Relaxed point defects in Li2Mg30O39Zn8 (Cmmm)

Each is one defect in a periodic cell, named by the atoms that it adds and removes. Nearby atoms may have rearranged, and its site needn't be the most stable one. Unless it was free, the lattice is the bulk crystal's, which may come from another functional.

One O vacancy (Li8Mg120O155Zn32), relaxed in r2SCAN:
315
Lattice="8.3853 -8.4589 0 -8.3853 -8.4589 0 0 0 -21.1152" pbc="T T T"
O -2.11 -14.775 -21.109
Mg 0.008 -14.671 -21.087
O 2.137 -14.74 -21.109
O -2.103 -10.557 -21.112
O -4.229 -8.459 -21.09
Li 6.152 -8.459 -21.099
O -2.103 -6.361 -21.112
Mg 0.008 -2.247 -21.087
O 2.137 -2.178 -21.109
O -2.11 -2.143 -21.109
Mg -2.081 -14.797 -19.087
Mg 2.071 -14.651 -19.109
Mg -2.093 -10.577 -19.091
O -0.001 -10.561 -19.051
Mg 2.104 -10.556 -19.092
Zn -8.326 -8.459 -19.101
O -0.001 -6.356 -19.051
Mg 2.104 -6.362 -19.092
Mg -2.093 -6.34 -19.091
Mg 2.071 -2.267 -19.109
Mg -2.081 -2.121 -19.087
O -0.006 -14.665 -19.01
O -2.164 -12.66 -18.982
Mg -0.019 -12.649 -19.039
O 2.157 -12.639 -18.973
O 4.2 -10.564 -19.042
O -4.226 -10.527 -19.042
Mg -4.033 -8.459 -19.05
O -2.03 -8.459 -18.977
O 2.063 -8.459 -18.981
Mg 4.216 -8.459 -19.038
O 6.341 -8.459 -18.989
O -4.226 -6.391 -19.042
O 4.2 -6.354 -19.042
O -2.164 -4.258 -18.982
Mg -0.019 -4.269 -19.039
O 2.157 -4.278 -18.973
O -0.006 -2.253 -19.01
Zn 4.2 -12.662 -18.866
Zn 0.017 -8.459 -18.865
Zn 4.2 -4.256 -18.866
O -6.291 -10.542 -16.988
O -6.291 -6.376 -16.988
O -2.097 -14.795 -16.938
Mg -0.003 -14.798 -16.94
Mg -2.093 -12.682 -16.898
O 0.001 -12.662 -16.898
Mg 2.089 -12.667 -16.895
Mg -4.205 -10.562 -16.911
O -2.105 -10.561 -16.94
Mg 0.002 -10.574 -16.89
O 2.099 -10.563 -16.931
Mg 4.199 -10.557 -16.898
O -8.361 -8.459 -16.888
O -4.231 -8.459 -16.949
Mg -2.089 -8.459 -16.888
Mg 2.11 -8.459 -16.897
O 4.202 -8.459 -16.909
Mg 6.316 -8.459 -16.936
Mg -4.205 -6.356 -16.911
O -2.105 -6.356 -16.94
O 2.099 -6.354 -16.931
Mg 4.199 -6.361 -16.898
Mg 0.002 -6.344 -16.89
O 0.001 -4.256 -16.898
Mg 2.089 -4.251 -16.895
Mg -2.093 -4.236 -16.898
O -2.097 -2.123 -16.938
Mg -0.003 -2.12 -16.94
Mg -6.317 -8.459 -16.804
O 0.002 -8.459 -16.824
O -4.199 -4.236 -16.829
O 4.186 -4.223 -16.829
Zn -2.092 -14.804 -14.816
O 0.009 -14.801 -14.803
Zn 2.09 -14.791 -14.795
O -2.095 -12.683 -14.786
Mg -0.003 -12.686 -14.786
O 2.092 -12.694 -14.79
O -4.206 -10.561 -14.796
Zn -2.1 -10.575 -14.805
O -0.002 -10.573 -14.782
Zn 2.099 -10.568 -14.803
O 4.195 -10.57 -14.788
O -6.288 -8.459 -14.773
Mg -4.194 -8.459 -14.77
O -2.111 -8.459 -14.79
Mg 0.003 -8.459 -14.76
O 2.105 -8.459 -14.781
Mg 4.203 -8.459 -14.787
O 6.295 -8.459 -14.798
Mg 8.375 -8.459 -14.776
O -4.206 -6.357 -14.796
Zn -2.1 -6.343 -14.805
O -0.002 -6.345 -14.782
Zn 2.099 -6.35 -14.803
O 4.195 -6.348 -14.788
Mg -4.192 -4.229 -14.768
O -2.095 -4.235 -14.786
Mg -0.003 -4.232 -14.786
O 2.092 -4.224 -14.79
Mg 4.193 -4.23 -14.768
Zn -2.092 -2.114 -14.816
O 0.009 -2.117 -14.803
Zn 2.09 -2.127 -14.795
O -2.094 -14.803 -12.682
Mg -0.002 -14.801 -12.673
O 2.095 -14.803 -12.674
Mg -2.095 -12.689 -12.673
O 0 -12.689 -12.673
Mg 2.094 -12.687 -12.669
Mg -4.195 -10.572 -12.669
O -2.1 -10.572 -12.679
Mg -0.001 -10.576 -12.671
O 2.097 -10.575 -12.677
Mg 4.195 -10.571 -12.674
Mg -6.292 -8.459 -12.664
O -4.196 -8.459 -12.669
Mg -2.1 -8.459 -12.668
O -0.002 -8.459 -12.671
Mg 2.101 -8.459 -12.671
O 4.197 -8.459 -12.672
Mg 6.289 -8.459 -12.675
Mg -4.195 -6.346 -12.669
O -2.1 -6.346 -12.679
Mg -0.001 -6.342 -12.671
O 2.097 -6.343 -12.677
Mg 4.195 -6.346 -12.674
O -4.194 -4.231 -12.674
Mg -2.095 -4.229 -12.673
O 0 -4.229 -12.673
Mg 2.094 -4.231 -12.669
O 4.191 -4.227 -12.674
O -2.094 -2.115 -12.682
Mg -0.002 -2.117 -12.673
O 2.095 -2.115 -12.674
O -0.001 0 -12.675
O -0.001 -14.804 -10.559
Zn 2.095 -14.802 -10.553
O -2.097 -12.688 -10.56
Mg -0.001 -12.689 -10.556
O 2.096 -12.688 -10.558
O -4.194 -10.574 -10.558
Zn -2.097 -10.574 -10.555
O -0.001 -10.574 -10.559
Zn 2.097 -10.573 -10.556
O 4.194 -10.574 -10.56
O -6.291 -8.459 -10.557
Mg -4.194 -8.459 -10.554
O -2.097 -8.459 -10.558
Mg 0 -8.459 -10.556
O 2.097 -8.459 -10.56
Mg 4.195 -8.459 -10.557
O 6.29 -8.459 -10.559
O -4.194 -6.344 -10.558
Zn -2.097 -6.344 -10.555
O -0.001 -6.344 -10.559
Zn 2.097 -6.345 -10.556
O 4.194 -6.344 -10.56
Zn 6.29 -6.345 -10.557
Mg -4.193 -4.229 -10.556
O -2.097 -4.229 -10.56
Mg -0.001 -4.229 -10.556
O 2.096 -4.23 -10.558
Mg 4.193 -4.23 -10.556
Zn -2.096 -2.114 -10.557
O -0.001 -2.114 -10.559
Zn 2.095 -2.116 -10.553
Mg -0.001 0 -10.555
Mg 0 -14.802 -8.439
Mg -2.094 -12.689 -8.441
O 0 -12.689 -8.446
Mg 2.094 -12.688 -8.44
Mg -4.193 -10.572 -8.44
O -2.097 -10.574 -8.441
Mg 0 -10.576 -8.441
O 2.097 -10.573 -8.441
Mg 4.194 -10.571 -8.441
Mg -6.289 -8.459 -8.439
O -4.194 -8.459 -8.445
Mg -2.099 -8.459 -8.441
O 0 -8.459 -8.445
Mg 2.099 -8.459 -8.442
O 4.194 -8.459 -8.446
Mg 6.288 -8.459 -8.439
O -6.29 -6.344 -8.439
Mg -4.193 -6.346 -8.44
O -2.097 -6.344 -8.441
Mg 0 -6.342 -8.441
O 2.097 -6.344 -8.441
Mg 4.194 -6.347 -8.441
O 6.29 -6.344 -8.44
O -4.193 -4.229 -8.444
Mg -2.094 -4.229 -8.441
O 0 -4.229 -8.446
Mg 2.094 -4.23 -8.44
O 4.193 -4.23 -8.444
O -2.096 -2.114 -8.44
Mg 0 -2.116 -8.439
O 2.096 -2.115 -8.439
O 0 0 -8.442
O 0.001 -14.799 -6.324
O -2.091 -12.688 -6.329
Mg 0 -12.69 -6.33
O 2.092 -12.688 -6.329
O -4.193 -10.569 -6.328
Zn -2.096 -10.574 -6.307
O 0 -10.579 -6.328
Zn 2.097 -10.573 -6.307
O 4.194 -10.568 -6.327
O -6.285 -8.459 -6.326
Mg -4.194 -8.459 -6.331
O -2.101 -8.459 -6.33
Mg 0 -8.459 -6.347
O 2.101 -8.459 -6.331
Mg 4.195 -8.459 -6.33
O 6.287 -8.459 -6.326
Zn -6.29 -6.344 -6.303
O -4.193 -6.349 -6.328
Zn -2.096 -6.344 -6.307
O 0 -6.339 -6.328
Zn 2.097 -6.345 -6.307
O 4.194 -6.35 -6.327
Zn 6.291 -6.345 -6.303
Mg -4.192 -4.228 -6.347
O -2.091 -4.229 -6.329
Mg 0 -4.228 -6.33
O 2.092 -4.23 -6.329
Mg 4.193 -4.231 -6.347
Zn -2.095 -2.114 -6.303
O 0.001 -2.119 -6.324
Zn 2.096 -2.115 -6.303
Mg 0.001 0 -6.339
O -8.382 -8.459 -4.268
O -0.002 -8.459 -4.284
O -4.192 -4.229 -4.285
O 4.193 -4.23 -4.285
O -2.095 -14.802 -4.173
Mg 0.001 -14.8 -4.206
Mg -2.091 -12.689 -4.211
O 0 -12.687 -4.202
Mg 2.092 -12.685 -4.213
Mg -4.192 -10.567 -4.217
O -2.096 -10.572 -4.176
Mg 0 -10.582 -4.216
O 2.096 -10.571 -4.178
Mg 4.195 -10.564 -4.215
Mg -6.289 -8.459 -4.204
O -4.193 -8.459 -4.206
Mg -2.101 -8.459 -4.213
Mg 2.103 -8.459 -4.213
O 4.194 -8.459 -4.204
Mg 6.291 -8.459 -4.203
Mg -4.192 -6.351 -4.217
Mg 4.195 -6.354 -4.215
O -6.287 -6.342 -4.173
O -2.096 -6.345 -4.176
Mg 0 -6.336 -4.216
O 2.096 -6.347 -4.178
Mg -2.091 -4.228 -4.211
O 0 -4.231 -4.202
Mg 2.092 -4.233 -4.213
O -2.095 -2.116 -4.173
Mg 0.001 -2.118 -4.206
O 2.098 -2.117 -4.173
Zn 4.194 -12.684 -2.247
Zn 0.001 -8.459 -2.25
Zn 8.382 -8.459 -2.194
Zn 4.194 -4.234 -2.247
O 0.007 -14.801 -2.061
O -2.136 -12.685 -2.13
Mg -0.002 -12.694 -2.073
O 2.136 -12.679 -2.136
O -4.191 -10.572 -2.069
O -0.003 -10.565 -2.066
O 4.194 -10.576 -2.067
O -6.312 -8.459 -2.124
Mg -4.195 -8.459 -2.089
O -2.066 -8.459 -2.125
O 2.06 -8.459 -2.132
Mg 4.202 -8.459 -2.076
O 6.321 -8.459 -2.128
O -0.003 -6.353 -2.066
O -4.191 -6.345 -2.069
O 4.194 -6.342 -2.067
O -2.136 -4.233 -2.13
Mg -0.002 -4.224 -2.073
O 2.136 -4.239 -2.136
O 0.007 -2.117 -2.061
Mg -2.092 -14.803 -2.018
Mg 2.1 -14.784 -2.029
Mg -2.099 -10.577 -2.028
Mg 2.099 -10.568 -2.029
Mg -2.099 -6.341 -2.028
Mg 2.099 -6.35 -2.029
Mg -2.092 -2.115 -2.018
Mg 2.1 -2.133 -2.029
Li -6.187 -8.459 -0.147
Li -2.272 -8.459 -0.051
Li -1.915 -12.708 -0.012
O 0 -12.688 -0.006
Li 1.915 -12.667 -0.036
Mg 0 -10.745 -0.008
O 2.096 -10.565 -0.002
Mg -4.203 -10.405 -0.001
Mg 4.202 -10.399 0.001
Li 2.286 -8.459 -0.01
O 4.202 -8.459 0
Mg -4.203 -6.513 -0.001
Mg 4.202 -6.519 0.001
O 2.096 -6.353 -0.002
Mg 0 -6.173 -0.008
Li 1.915 -4.251 -0.036
Li -1.915 -4.21 -0.012
O 0 -4.23 -0.006
